Relaxed point defects in MgCdGe2P4 (I-4)

Each is one defect in a periodic cell, named by the atoms that it adds and removes. Nearby atoms may have rearranged, and its site needn't be the most stable one. Unless it was free, the lattice is the bulk crystal's, which may come from another functional.

One interstitial P atom (Cd6Ge12Mg6P25, charge +2, atomic moments summing to 0.5 μB), loosely relaxed in r2SCAN:
49
Lattice="2.8798 -8.6394 -5.3624 2.8798 8.6394 -5.3624 8.6394 -2.8798 5.3624" pbc="T T T"
Mg 5.74 -0.113 -10.634
Cd 6.882 -2.782 -7.956
Cd 5.724 2.885 -8.043
P 3.981 -4.518 -6.711
P 4.261 1.322 -6.618
P 7.454 -0.99 -6.491
Ge 5.718 -5.714 -5.452
Mg 8.698 -2.855 -5.259
Ge 11.501 -0.001 -5.348
Ge 5.704 0.06 -5.328
P 4.72 4.138 -4.245
P 4.464 -7.172 -4.092
P 6.976 -4.275 -4.131
P 4.471 -1.456 -4.091
P 10.327 -1.497 -3.991
P 7.069 1.409 -4.022
P 12.664 -4.498 -3.893
Cd 8.631 -5.705 -2.765
Ge 5.741 -2.875 -2.754
Ge 5.846 -8.489 -2.732
Cd 8.665 -0.076 -2.661
Cd 2.796 -0.031 -2.744
Ge 5.82 2.804 -2.691
Ge 11.476 2.876 -2.712
Cd 8.563 5.725 -2.711
Ge 11.494 -2.876 -2.539
P 4.369 -4.149 -1.392
P 7.107 -1.609 -1.36
P 10.054 1.633 -1.362
P 4.232 1.652 -1.435
P 7.266 -7.309 -1.338
P 9.982 -4.106 -1.316
P 1.388 -1.639 -1.332
P 7.1 4.149 -1.321
P 9.989 -10.035 -1.23
Ge 2.96 -2.842 -0.121
Mg 5.636 0.013 -0.115
Ge 8.508 2.806 -0.071
Mg 5.748 -5.771 -0.025
Mg 11.372 -5.658 0.042
Ge 8.514 -2.871 -0.012
Mg 11.364 0.065 0.079
P 9.872 -7.187 1.332
P 7.316 -4.348 1.32
P 9.787 -1.451 1.314
P 4.123 -1.396 1.307
P 7.242 1.36 1.272
P 10.388 2.086 2.101
Ge 8.397 -0.167 2.655

One interstitial P atom (Cd6Ge12Mg6P25, charge -2, atomic moments summing to 0.5 μB), relaxed in r2SCAN:
49
Lattice="2.8798 -8.6394 -5.3624 2.8798 8.6394 -5.3624 8.6394 -2.8798 5.3624" pbc="T T T"
Cd 5.649 -2.876 -8.096
Ge 8.574 0.031 -8.051
P 4.326 -4.676 -6.796
P 7.193 -1.28 -6.713
P 4.357 1.263 -6.736
Ge 5.815 -5.726 -5.384
Mg 8.654 -2.832 -5.353
Ge 5.756 -0.019 -5.392
Mg 8.576 2.95 -5.321
Ge 11.155 0.043 -5.158
P 4.526 -1.599 -4.163
P 4.518 -7.152 -4.059
P 12.855 -4.119 -4.127
P 4.455 4.323 -4.071
P 7.068 -4.293 -4.036
P 6.974 1.461 -4.025
P 10.021 -1.413 -3.763
Cd 8.627 -5.82 -2.764
Cd 2.864 -5.732 -2.759
Cd 3.006 -0.113 -2.813
Ge 5.777 -2.908 -2.697
Ge 11.516 -2.863 -2.69
Ge 5.694 2.886 -2.688
Cd 8.45 0.105 -2.416
P 10.124 -4.234 -1.398
P 1.434 -1.58 -1.356
P 7.123 4.23 -1.426
P 7.056 -7.303 -1.303
P 4.295 -4.129 -1.343
P 4.341 1.564 -1.335
P 10.071 1.77 -1.325
P 7.1 -1.672 -1.206
P 9.612 -9.964 -0.951
Mg 11.575 0.105 -0.193
Mg 11.495 -5.955 -0.14
Ge 8.736 -2.925 -0.069
Ge 2.831 -2.857 -0.027
Ge 8.639 3.085 -0.035
Mg 5.816 0.071 0.139
P 10.21 -1.54 1.006
P 7.447 1.583 1.242
P 9.792 -7.181 1.313
P 7.41 -4.279 1.301
P 4.044 -1.353 1.262
P 7.173 -0.355 2.464
Cd 5.683 -2.836 2.564
Ge 8.641 -5.696 2.659
Ge 9.284 -0.999 3.069
Mg 8.71 -2.679 5.195

One interstitial Mg atom (Cd6Ge12Mg7P24, charge +2), relaxed in r2SCAN:
49
Lattice="2.8798 -8.6394 -5.3624 2.8798 8.6394 -5.3624 8.6394 -2.8798 5.3624" pbc="T T T"
Cd 5.761 -2.883 -8.065
Ge 8.532 0.008 -8.046
Cd 5.755 2.873 -8.019
P 4.323 -4.472 -6.661
P 7.186 -1.269 -6.676
P 4.3 1.264 -6.674
Ge 5.764 -5.767 -5.378
Mg 8.618 -2.865 -5.359
Ge 5.748 0.007 -5.364
Mg 2.89 2.901 -5.367
Mg 2.892 -2.889 -5.323
Mg 8.619 2.922 -5.328
Mg 2.882 8.565 -5.319
Ge 11.515 -0.003 -5.208
P 4.467 -7.196 -4.065
P 7.011 -4.312 -4.064
P 4.518 4.338 -4.07
P 12.739 -4.32 -4.016
P 4.522 -1.463 -4.041
P 10.24 -1.486 -3.999
P 7.016 1.46 -4.047
Mg 8.639 -8.643 -2.8
Cd 8.663 -5.63 -2.672
Ge 5.772 -2.896 -2.71
Cd 2.879 -0.02 -2.724
Cd 8.637 0.023 -2.684
Ge 5.75 2.895 -2.729
Cd 8.621 5.644 -2.682
Ge 11.517 -2.886 -2.645
Ge 11.509 2.891 -2.646
P 7.225 -1.671 -1.372
P 4.295 1.658 -1.403
P 10.113 -9.896 -1.27
P 7.17 -7.384 -1.279
P 4.361 -4.143 -1.342
P 10.132 -4.143 -1.263
P 1.439 -1.604 -1.325
P 10.08 1.63 -1.305
P 7.129 4.135 -1.309
Mg 5.757 0.001 -0.323
Ge 2.889 -2.904 -0.066
Ge 8.647 -2.882 0.005
Ge 8.625 2.915 -0.033
P 7.401 -4.343 1.323
P 4.125 -1.375 1.29
P 9.918 -1.426 1.304
P 7.382 1.378 1.296
P 9.901 -7.158 1.379
Ge 8.743 -0.004 2.693

One interstitial Mg atom (Cd6Ge12Mg7P24, charge +1, atomic moments summing to 0.5 μB), loosely relaxed in r2SCAN:
49
Lattice="2.8798 -8.6394 -5.3624 2.8798 8.6394 -5.3624 8.6394 -2.8798 5.3624" pbc="T T T"
Cd 5.773 -2.875 -8.081
Ge 8.568 0.005 -8.057
Cd 5.754 2.87 -8.025
P 4.33 -4.467 -6.688
P 7.199 -1.268 -6.682
P 4.307 1.254 -6.678
Ge 5.752 -5.767 -5.38
Mg 8.62 -2.881 -5.368
Ge 5.747 -0.01 -5.361
Mg 2.897 -2.901 -5.338
Mg 8.589 2.924 -5.32
Mg 2.898 8.577 -5.338
Ge 11.497 -0.021 -5.193
P 4.469 -7.199 -4.064
P 6.999 -4.311 -4.062
P 4.494 4.3 -4.075
P 12.761 -4.289 -4.028
P 4.511 -1.471 -4.028
P 10.211 -1.499 -3.971
P 6.999 1.455 -4.04
Mg 8.649 -8.618 -2.736
Cd 8.64 -5.643 -2.661
Ge 5.754 -2.908 -2.691
Cd 2.866 -0.024 -2.702
Cd 8.625 0.031 -2.672
Ge 5.734 2.892 -2.72
Cd 8.651 5.666 -2.68
Ge 11.521 -2.889 -2.649
P 7.211 -1.668 -1.366
P 4.298 1.65 -1.379
P 10.15 -9.886 -1.257
P 4.33 -4.147 -1.328
P 10.131 -4.149 -1.272
P 1.415 -1.627 -1.336
P 10.093 1.645 -1.339
P 7.148 4.135 -1.322
P 7.14 -7.374 -1.236
Mg 5.769 0.01 -0.263
Ge 2.869 -2.889 -0.03
Ge 8.65 -2.879 -0.007
Mg 11.528 0.023 -0.044
Ge 8.653 2.913 -0.026
P 7.389 -4.339 1.288
P 9.938 -1.425 1.278
P 4.199 -1.346 1.279
P 7.372 1.388 1.292
P 9.903 -7.16 1.361
Ge 8.626 -5.743 2.67
Ge 8.745 -0.01 2.67

One interstitial Cd atom (Cd7Ge12Mg6P24, charge +2), relaxed in r2SCAN:
49
Lattice="2.8798 -8.6394 -5.3624 2.8798 8.6394 -5.3624 8.6394 -2.8798 5.3624" pbc="T T T"
Cd 5.661 -2.861 -7.997
Ge 8.631 -0.012 -7.972
P 7.148 -1.241 -6.664
P 4.254 1.32 -6.679
Mg 4.286 4.083 -6.674
P 4.239 -4.506 -6.634
Ge 5.751 -5.743 -5.377
Mg 8.54 2.864 -5.381
Mg 8.549 -2.888 -5.337
Mg 14.31 -2.931 -5.344
Ge 5.712 0.025 -5.336
Ge 11.408 -0.024 -5.293
Ge 5.791 5.847 -5.231
P 4.586 -7.36 -4.163
P 4.433 -1.45 -4.054
P 6.959 -4.314 -3.997
P 12.698 -4.282 -3.982
P 10.146 -1.466 -3.995
P 6.974 1.462 -4.022
P 4.46 4.331 -3.994
Cd 3.044 -5.981 -2.893
Ge 5.678 -2.878 -2.699
Ge 5.725 2.853 -2.664
Ge 11.353 2.957 -2.73
Cd 8.608 -5.739 -2.648
Ge 11.42 -2.858 -2.647
Cd 2.87 -0.064 -2.605
Cd 8.543 -0.015 -2.647
Cd 8.593 5.747 -2.545
P 7.152 -7.358 -1.277
P 4.218 -4.138 -1.321
P 10.037 -4.117 -1.254
P 1.354 -1.665 -1.278
P 7.069 -1.627 -1.298
P 4.295 1.621 -1.322
P 10.031 1.618 -1.298
P 7.111 4.117 -1.27
P 10.02 -9.888 -1.209
Mg 11.446 -5.766 0.039
Ge 8.52 -2.883 0.002
Mg 5.719 0.037 0.021
Ge 8.574 2.884 0.069
Cd 11.213 -0.19 0.243
P 7.22 -4.302 1.307
P 9.8 -7.187 1.394
P 4.178 -1.394 1.427
P 7.327 1.418 1.368
P 9.693 -1.582 1.546
Ge 8.525 0.011 2.78

One interstitial Cd atom (Cd7Ge12Mg6P24, charge +1, atomic moments summing to 0.5 μB), relaxed in r2SCAN:
49
Lattice="2.8798 -8.6394 -5.3624 2.8798 8.6394 -5.3624 8.6394 -2.8798 5.3624" pbc="T T T"
Cd 5.691 -2.871 -8.012
Ge 8.665 0.002 -7.953
P 7.156 -1.234 -6.665
P 4.252 1.334 -6.693
Mg 4.264 4.212 -6.684
P 4.251 -4.5 -6.635
Mg 8.473 2.85 -5.458
Ge 5.751 -5.76 -5.377
Mg 8.552 -2.895 -5.348
Ge 5.696 0.021 -5.348
Ge 11.433 -0.034 -5.287
P 4.59 -7.361 -4.14
P 4.416 -1.451 -4.062
P 6.959 -4.317 -4.005
P 12.701 -4.291 -3.981
P 10.15 -1.474 -4.007
P 6.962 1.455 -4.036
P 4.502 4.335 -3.994
Cd 3.004 -5.949 -2.919
Ge 5.658 -2.887 -2.705
Cd 8.556 0.003 -2.664
Ge 5.713 2.837 -2.663
Cd 8.607 -5.739 -2.641
Ge 11.418 -2.861 -2.647
Cd 2.813 -0.13 -2.564
Cd 8.655 5.722 -2.457
P 4.187 -4.133 -1.347
P 1.345 -1.781 -1.268
P 7.054 -1.596 -1.34
P 4.281 1.588 -1.324
P 10.038 1.616 -1.322
P 7.114 4.084 -1.252
P 10.09 -9.909 -1.152
P 7.172 -7.356 -1.247
P 10.022 -4.106 -1.248
Mg 11.424 -5.776 0.039
Ge 8.471 -2.866 -0.021
Mg 5.725 0.038 0.045
Mg 11.499 5.641 0.017
Ge 8.59 2.851 0.073
Ge 2.998 -2.711 0.19
Cd 11.256 -0.188 0.26
P 7.071 -4.261 1.177
P 9.753 -7.157 1.382
P 7.338 1.408 1.395
P 9.688 -1.594 1.529
P 4.3 -1.359 1.566
Ge 8.381 -5.592 2.554
Ge 8.544 -0.01 2.791

One interstitial Ge atom (Cd6Ge13Mg6P24, charge +4), loosely relaxed in r2SCAN:
49
Lattice="2.8798 -8.6394 -5.3624 2.8798 8.6394 -5.3624 8.6394 -2.8798 5.3624" pbc="T T T"
Cd 5.783 -2.887 -8.089
Cd 5.719 2.903 -8.029
P 7.182 -1.218 -6.771
P 4.218 -4.408 -6.744
P 4.297 1.256 -6.676
Mg 8.664 -2.682 -5.471
Ge 5.534 -5.719 -5.408
Ge 5.772 0.005 -5.406
Mg 2.891 -2.86 -5.276
Ge 11.5 0.011 -5.302
Mg 2.89 8.607 -5.337
Ge 8.629 -5.759 -5.109
P 6.981 -4.265 -4.223
P 7.057 1.422 -4.091
P 4.483 4.309 -4.105
P 4.448 -7.197 -4.035
P 12.781 -4.295 -4.009
P 4.606 -1.48 -4.023
P 10.256 -1.46 -4.019
Ge 5.766 2.865 -2.881
Cd 2.826 -0.136 -2.772
Ge 5.738 -8.61 -2.73
Ge 11.521 -2.865 -2.676
Cd 8.661 0.02 -2.698
Ge 5.792 -2.835 -2.568
Cd 8.682 -5.759 -2.305
P 10.166 1.583 -1.364
P 7.153 -7.43 -1.304
P 4.366 -4.16 -1.327
P 1.425 -1.627 -1.301
P 7.284 -1.633 -1.319
P 4.351 1.742 -1.291
P 7.152 4.014 -1.274
P 10.063 -9.912 -1.216
P 10.149 -4.079 -1.231
Mg 5.694 -0.196 -0.098
Mg 5.78 -5.753 -0.001
Ge 2.892 -2.899 -0.043
Mg 11.512 -0.035 -0.008
Ge 8.833 2.846 -0.022
Ge 8.631 -2.879 0.096
P 7.398 1.36 1.144
P 9.892 -7.164 1.328
P 4.091 -1.448 1.333
P 7.352 -4.35 1.373
P 9.872 -1.363 1.383
Cd 5.821 -2.743 2.618
Ge 8.667 -5.752 2.682
Ge 8.584 -0.064 2.807

One interstitial Ge atom (Cd6Ge13Mg6P24, charge +2), loosely relaxed in r2SCAN:
49
Lattice="2.8798 -8.6394 -5.3624 2.8798 8.6394 -5.3624 8.6394 -2.8798 5.3624" pbc="T T T"
Cd 6.123 -2.695 -7.693
P 4.444 1.151 -6.784
P 4.266 -4.536 -6.696
P 7.448 -1.101 -6.463
Ge 5.759 -5.786 -5.358
Ge 5.795 0.029 -5.287
Ge 11.504 -0.013 -5.343
Mg 2.877 8.591 -5.344
Mg 8.682 -2.897 -5.192
P 4.482 -7.224 -4.051
P 12.778 -4.442 -4.056
P 4.511 -1.457 -4.053
P 4.385 4.265 -4.124
P 6.975 -4.315 -4.017
P 10.333 -1.485 -3.957
P 7.01 1.529 -4.001
Ge 5.812 -8.574 -2.693
Cd 2.909 -5.714 -2.726
Cd 8.653 -5.746 -2.689
Ge 11.564 -2.969 -2.652
Ge 5.723 -2.886 -2.667
Cd 2.888 0.007 -2.718
Cd 8.611 -0.023 -2.685
Ge 5.668 2.871 -2.68
P 1.392 -1.592 -1.387
P 10.077 1.662 -1.377
P 7.064 4.228 -1.391
P 10.019 -9.987 -1.275
P 7.229 -7.355 -1.317
P 4.293 -4.127 -1.298
P 10.095 -4.149 -1.312
P 7.163 -1.629 -1.334
P 4.315 1.6 -1.31
Mg 11.542 -0.205 -0.308
Ge 2.809 -2.834 -0.053
Ge 8.489 2.926 -0.141
Mg 5.75 -5.746 -0.03
Mg 11.517 -5.741 0.002
Ge 8.622 -2.877 -0.032
Mg 5.733 -0.039 -0.012
P 9.902 -7.185 1.3
P 7.362 -4.321 1.283
P 4.077 -1.425 1.303
P 9.895 -1.409 1.293
P 7.355 1.41 1.297
Ge 10.391 1.556 1.4
Ge 8.639 -5.738 2.606
Cd 5.72 -2.877 2.598
Ge 8.526 -0.112 2.719

One interstitial Ge atom (Cd6Ge13Mg6P24, charge +3, atomic moments summing to 0.5 μB), relaxed in r2SCAN:
49
Lattice="2.8798 -8.6394 -5.3624 2.8798 8.6394 -5.3624 8.6394 -2.8798 5.3624" pbc="T T T"
Mg 5.763 -0.021 -10.697
Cd 5.777 -2.901 -8.072
Cd 5.73 2.906 -8.029
P 4.241 -4.434 -6.713
P 7.189 -1.243 -6.748
P 4.302 1.253 -6.692
Ge 5.584 -5.72 -5.371
Mg 8.657 -2.733 -5.437
Ge 5.764 -0.002 -5.409
Mg 2.883 -2.867 -5.29
Ge 11.51 -0.002 -5.316
Ge 8.636 -5.747 -5.167
P 6.997 -4.288 -4.108
P 7.058 1.422 -4.105
P 4.481 4.308 -4.11
P 4.459 -7.204 -4.024
P 12.788 -4.305 -4.012
P 4.566 -1.46 -4.034
P 10.262 -1.467 -4.024
Ge 5.77 2.865 -2.88
Cd 2.831 -0.104 -2.756
Ge 5.741 -8.62 -2.706
Ge 11.523 -2.879 -2.68
Cd 8.653 0.006 -2.697
Ge 5.762 -2.823 -2.604
Cd 8.678 -5.773 -2.334
P 10.145 1.584 -1.355
P 4.316 1.707 -1.351
P 7.147 -7.425 -1.28
P 4.352 -4.137 -1.325
P 1.415 -1.616 -1.307
P 7.244 -1.618 -1.317
P 7.203 4.058 -1.349
P 10.081 -9.911 -1.248
P 10.142 -4.089 -1.242
Mg 5.712 -0.136 -0.057
Mg 5.772 -5.734 -0.007
Ge 2.881 -2.881 -0.036
Mg 11.517 -0.036 -0.021
Ge 8.794 2.839 -0.002
Ge 8.636 -2.872 0.058
P 9.886 -7.17 1.331
P 7.369 -4.341 1.349
P 4.096 -1.432 1.33
P 7.382 1.397 1.265
P 9.892 -1.388 1.358
Cd 5.814 -2.769 2.617
Ge 8.655 -5.751 2.683
Ge 8.629 -0.066 2.773

One interstitial Ge atom (Cd6Ge13Mg6P24, charge +1, atomic moments summing to 0.5 μB), loosely relaxed in r2SCAN:
49
Lattice="2.8798 -8.6394 -5.3624 2.8798 8.6394 -5.3624 8.6394 -2.8798 5.3624" pbc="T T T"
Cd 6.224 -2.831 -7.803
P 4.195 -4.589 -6.664
P 4.315 1.253 -6.703
P 7.37 -1.096 -6.546
Ge 5.793 -5.775 -5.392
Mg 8.652 -2.847 -5.264
Ge 11.498 -0.071 -5.304
Ge 5.748 0.054 -5.335
Mg 2.959 8.471 -5.24
P 4.464 4.283 -4.174
P 4.523 -7.213 -4.05
P 4.528 -1.466 -4.07
P 12.717 -4.444 -4.03
P 7.034 -4.323 -4.04
P 7.029 1.497 -4.048
P 10.263 -1.483 -3.932
Ge 5.708 2.899 -2.77
Ge 5.84 -8.586 -2.712
Cd 2.896 -5.757 -2.703
Cd 8.718 -5.754 -2.707
Ge 5.776 -2.885 -2.694
Cd 2.917 0.002 -2.705
Cd 8.597 0.003 -2.664
Ge 11.535 -2.938 -2.637
P 7.014 4.36 -1.546
P 1.445 -1.633 -1.387
P 10.01 1.729 -1.392
P 7.292 -7.397 -1.345
P 4.365 -4.157 -1.349
P 10.1 -4.143 -1.289
P 7.177 -1.626 -1.314
P 4.377 1.625 -1.344
P 9.98 -10.195 -1.091
Ge 8.393 3.073 -0.255
Mg 5.799 -5.791 -0.059
Ge 2.91 -2.871 -0.078
Mg 11.423 -0.039 -0.133
Mg 11.509 -5.755 0.015
Ge 8.636 -2.878 -0.007
Mg 5.841 0.059 0.002
P 4.136 -1.36 1.228
P 9.905 -7.214 1.303
P 7.383 -4.351 1.27
P 9.856 -1.437 1.369
P 7.515 1.438 1.351
Ge 9.999 1.655 1.538
Cd 5.764 -2.832 2.507
Ge 8.643 -5.765 2.618
Ge 8.409 -0.289 2.87

P in place of one Mg atom (Cd6Ge12Mg5P25, charge +1), loosely relaxed in r2SCAN:
48
Lattice="2.8798 -8.6394 -5.3624 2.8798 8.6394 -5.3624 8.6394 -2.8798 5.3624" pbc="T T T"
Cd 5.846 -2.869 -8.087
Ge 8.55 -0.091 -8.094
Cd 5.65 2.862 -8.136
P 4.299 -4.483 -6.77
P 7.199 -1.287 -6.628
P 4.303 1.29 -6.647
Ge 5.67 -5.815 -5.473
Mg 8.622 -2.945 -5.336
Ge 5.734 -0.007 -5.332
Mg 2.875 2.878 -5.292
Mg 8.633 2.891 -5.281
Ge 5.894 5.632 -5.322
P 4.262 -7.412 -4.209
P 13.003 -4.139 -4.16
P 6.917 -4.389 -4.093
P 10.223 -1.416 -4.079
P 4.461 -1.485 -4.028
P 7.018 1.425 -4
P 4.566 4.253 -4.01
Ge 11.581 -2.758 -2.757
Cd 8.627 -5.734 -2.738
Ge 5.747 -2.923 -2.702
Cd 2.855 -0.035 -2.642
Cd 8.626 -0.028 -2.636
Ge 5.781 2.836 -2.634
P 7.037 -7.281 -1.438
P 4.361 -4.255 -1.386
P 10.15 -4.122 -1.434
P 7.166 -1.668 -1.313
P 4.337 1.575 -1.297
P 10.142 1.607 -1.32
P 7.217 4.134 -1.308
P 10.065 -9.803 -1.107
P 1.492 -1.654 -1.11
Mg 11.511 -5.752 -0.059
Ge 8.482 -8.48 -0.037
Ge 8.68 -2.897 -0.03
Mg 5.804 0.007 0.032
Ge 8.733 2.911 -0.048
P 9.841 -7.09 1.299
P 7.449 1.481 1.328
P 7.407 -4.294 1.361
P 4.195 -1.452 1.362
P 9.889 -1.448 1.356
Ge 8.656 -5.698 2.74
Ge 8.607 -0.029 2.704
Cd 5.845 -2.815 2.791
P 8.689 -2.95 5.126

P in place of one Cd atom (Cd5Ge12Mg6P25, charge +1), loosely relaxed in r2SCAN:
48
Lattice="2.8798 -8.6394 -5.3624 2.8798 8.6394 -5.3624 8.6394 -2.8798 5.3624" pbc="T T T"
Mg 5.839 0.036 -10.583
Cd 5.73 -2.889 -7.962
P 4.501 1.482 -6.849
P 7.29 -1.284 -6.685
P 4.28 -4.536 -6.615
Ge 5.891 0.086 -5.442
Ge 5.644 5.678 -5.419
Ge 5.738 -5.815 -5.301
Mg 8.655 -2.885 -5.314
P 4.504 -1.382 -4.177
P 7.03 -4.338 -4.045
P 12.791 -4.312 -4.016
P 10.276 -1.429 -4.026
P 7.044 1.508 -4.018
P 4.436 4.285 -4.003
P 4.586 -7.238 -3.766
P 2.845 -5.724 -2.912
Ge 5.694 -2.906 -2.838
Ge 5.939 -8.777 -2.685
Ge 11.579 -2.82 -2.731
Cd 2.865 -0.009 -2.735
Cd 8.608 -0.007 -2.672
Ge 5.724 2.879 -2.652
Ge 11.376 2.979 -2.656
Cd 8.691 -5.731 -2.64
Cd 8.66 5.73 -2.63
P 4.108 -4.32 -1.546
P 7.086 -1.685 -1.385
P 10.157 -9.937 -1.264
P 7.286 -7.438 -1.291
P 10.17 -4.051 -1.292
P 1.379 -1.574 -1.321
P 4.297 1.581 -1.308
P 10.035 1.655 -1.298
P 7.159 4.132 -1.285
Mg 5.721 -5.814 -0.139
Mg 11.518 0.043 -0.061
Mg 11.479 -5.776 0.034
Ge 8.603 -2.854 -0.039
Mg 5.758 -0.023 -0.018
Ge 8.597 2.874 0.047
Ge 8.732 -8.64 0.076
P 7.296 -4.322 1.231
P 4.203 -1.578 1.231
P 9.892 -1.411 1.269
P 7.359 1.395 1.354
P 9.883 -7.134 1.556
Ge 8.654 -0.02 2.695

Mg in place of one P atom (Cd6Ge12Mg7P23, charge +1), loosely relaxed in r2SCAN:
48
Lattice="2.8798 -8.6394 -5.3624 2.8798 8.6394 -5.3624 8.6394 -2.8798 5.3624" pbc="T T T"
Cd 5.709 -3.027 -8.099
Ge 8.554 -0.105 -8.032
Cd 5.665 2.765 -8.046
P 7.131 -1.41 -6.763
P 4.273 -4.526 -6.608
P 4.222 1.165 -6.638
Ge 5.757 -5.83 -5.356
Ge 5.93 0.064 -5.408
Mg 2.869 -2.864 -5.314
Mg 8.495 -2.89 -5.274
Mg 14.335 -2.923 -5.338
Ge 11.46 -0.007 -5.3
Mg 2.892 2.867 -5.338
Ge 5.689 5.724 -5.3
Mg 7.627 2.099 -4.851
P 4.526 -1.377 -4.096
P 4.471 -7.283 -4.04
P 12.743 -4.345 -3.974
P 10.203 -1.509 -4.03
P 4.547 4.206 -4
P 6.952 -4.391 -3.904
Cd 8.715 -5.968 -2.692
Ge 5.618 -2.868 -2.723
Ge 6.011 2.835 -2.702
Ge 11.493 2.858 -2.672
Ge 11.452 -2.938 -2.644
Cd 2.927 -0.005 -2.624
Cd 8.548 5.742 -2.603
Cd 8.776 -0.165 -2.441
P 4.41 1.662 -1.357
P 10.023 -9.901 -1.279
P 4.255 -4.235 -1.263
P 9.988 -4.18 -1.26
P 7.088 -1.671 -1.282
P 1.408 -1.638 -1.32
P 10.047 1.654 -1.278
P 7.106 4.218 -1.17
P 6.944 -7.425 -1.133
Mg 6.754 -4.861 -1.054
Mg 5.678 -0.006 -0.005
Ge 8.578 2.932 0.04
Ge 8.627 -2.84 0.117
P 9.867 -7.195 1.349
P 4.121 -1.445 1.332
P 7.397 1.324 1.299
P 7.298 -4.353 1.361
P 9.908 -1.411 1.406
Ge 8.62 -0.03 2.763

Mg in place of one P atom (Cd6Ge12Mg7P23, charge +3), relaxed in r2SCAN:
48
Lattice="2.8798 -8.6394 -5.3624 2.8798 8.6394 -5.3624 8.6394 -2.8798 5.3624" pbc="T T T"
Cd 5.73 -2.913 -8.118
P 7.254 -1.327 -6.817
P 4.339 -4.478 -6.694
P 4.364 1.24 -6.741
Ge 5.92 0.013 -5.508
Mg 8.606 -2.851 -5.367
Ge 5.711 -5.729 -5.319
P 4.515 -7.241 -4.065
P 12.816 -4.306 -4.097
P 4.549 -1.462 -4.13
P 10.344 -1.526 -4.138
P 4.554 4.296 -4.141
P 7.054 -4.331 -4.048
Mg 5.984 0.331 -2.902
Cd 2.881 -5.747 -2.752
Cd 2.839 0.01 -2.784
Ge 5.783 -8.65 -2.716
Ge 5.741 -2.94 -2.735
Ge 11.57 -2.921 -2.7
Cd 8.616 -5.766 -2.622
Cd 8.993 -0.175 -2.56
Ge 5.674 3.194 -2.517
P 1.448 -1.581 -1.367
P 7.109 -1.547 -1.398
P 4.38 1.667 -1.362
P 10.124 1.693 -1.371
P 10.133 -9.854 -1.331
P 7.148 -7.402 -1.296
P 4.315 -4.156 -1.334
P 10.074 -4.089 -1.348
P 7.273 4.224 -1.315
Mg 5.833 -5.693 -0.052
Ge 2.91 -2.816 -0.056
Mg 11.559 -0.012 -0.091
Ge 8.671 -8.615 -0.028
Mg 11.477 -5.737 -0.046
Ge 8.671 -2.805 -0.026
Ge 8.648 2.873 0.018
Mg 5.765 0.057 0.147
P 9.902 -7.162 1.298
P 7.387 -4.26 1.293
P 4.157 -1.414 1.303
P 9.913 -1.342 1.271
P 7.4 1.468 1.365
Ge 8.678 -5.702 2.615
Cd 5.818 -2.785 2.658
Ge 8.666 0.032 2.683
Mg 8.653 -2.864 5.317

Mg in place of one P atom (Cd6Ge12Mg7P23, charge +5), loosely relaxed in r2SCAN:
48
Lattice="2.8798 -8.6394 -5.3624 2.8798 8.6394 -5.3624 8.6394 -2.8798 5.3624" pbc="T T T"
Cd 5.742 -2.969 -8.136
P 7.341 -1.365 -6.773
P 4.348 1.232 -6.797
P 4.336 -4.454 -6.667
Ge 5.549 -0.443 -5.866
Mg 2.934 2.909 -5.456
Ge 5.663 -5.728 -5.286
Mg 8.647 -2.956 -5.312
P 10.354 -1.536 -4.164
P 4.474 -7.264 -4.076
P 12.845 -4.332 -4.093
P 4.507 -1.422 -4.059
P 4.584 4.294 -4.139
P 7.041 -4.367 -4.023
Cd 2.919 -5.735 -2.758
Ge 11.547 -2.948 -2.769
Mg 5.887 0.273 -2.795
Ge 5.79 -8.604 -2.736
Ge 5.762 -2.968 -2.719
Cd 2.73 0.131 -2.714
Cd 8.628 -5.775 -2.592
Cd 9.046 -0.205 -2.534
Ge 5.646 3.272 -2.433
P 10.081 -4.066 -1.354
P 1.466 -1.586 -1.367
P 7.107 -1.525 -1.407
P 10.136 1.702 -1.397
P 7.353 4.219 -1.355
P 10.158 -9.836 -1.333
P 7.141 -7.411 -1.268
P 4.313 -4.143 -1.328
P 4.392 1.694 -1.321
Mg 11.406 -5.758 -0.054
Mg 6.003 -5.536 -0.145
Ge 8.687 -8.625 -0.04
Ge 2.929 -2.792 -0.043
Ge 8.711 -2.761 -0.017
Ge 8.672 2.853 0.018
Mg 5.783 0.074 0.201
P 9.89 -7.188 1.326
P 7.45 -4.191 1.316
P 4.157 -1.396 1.32
P 9.917 -1.257 1.25
P 7.403 1.502 1.38
Ge 8.694 -5.686 2.611
Cd 5.845 -2.731 2.642
Ge 8.663 0.076 2.691
Mg 8.632 -2.889 5.285

Mg in place of one P atom (Cd6Ge12Mg7P23, charge -1), loosely relaxed in r2SCAN:
48
Lattice="2.8798 -8.6394 -5.3624 2.8798 8.6394 -5.3624 8.6394 -2.8798 5.3624" pbc="T T T"
Cd 5.74 -3.016 -8.078
Ge 8.614 -0.07 -8.043
Cd 5.628 2.843 -8.017
P 7.222 -1.426 -6.757
P 4.254 -4.53 -6.656
P 4.27 1.112 -6.618
Ge 11.498 -0.053 -5.377
Mg 2.901 8.577 -5.37
Ge 5.647 -5.796 -5.261
Ge 5.834 -0.175 -5.327
Ge 5.774 5.701 -5.309
Mg 8.609 -2.822 -5.207
Mg 6.226 2.325 -4.929
P 4.408 -7.264 -3.954
P 6.948 -4.327 -4.009
P 12.802 -4.29 -3.996
P 4.444 -1.566 -4.026
P 4.638 4.131 -4.011
P 10.13 -1.268 -3.947
Cd 8.337 0.892 -3.345
Cd 8.694 -5.742 -2.778
Ge 11.443 -2.803 -2.751
Cd 2.943 0.02 -2.689
Ge 5.731 -2.924 -2.631
Cd 8.582 5.708 -2.635
Ge 5.93 2.684 -2.347
P 7.284 -7.448 -1.469
P 7.215 -1.497 -1.521
P 10.075 -4.095 -1.362
P 10.044 1.659 -1.419
P 10.107 -9.956 -1.309
P 1.49 -1.66 -1.321
P 4.356 -4.281 -1.199
P 4.241 1.634 -1.163
P 7.173 4.218 -1.106
Ge 8.657 -2.737 -0.098
Mg 11.506 0.026 -0.083
Mg 6.146 -5.789 -0.016
Mg 11.463 -5.752 -0.043
Mg 5.772 -0.028 -0.032
Ge 8.712 2.913 0.031
P 9.872 -7.175 1.293
P 7.456 -4.191 1.301
P 4.153 -1.448 1.316
P 9.949 -1.385 1.316
P 7.427 1.402 1.285
Ge 8.654 -5.712 2.661
Ge 8.629 -0.032 2.68
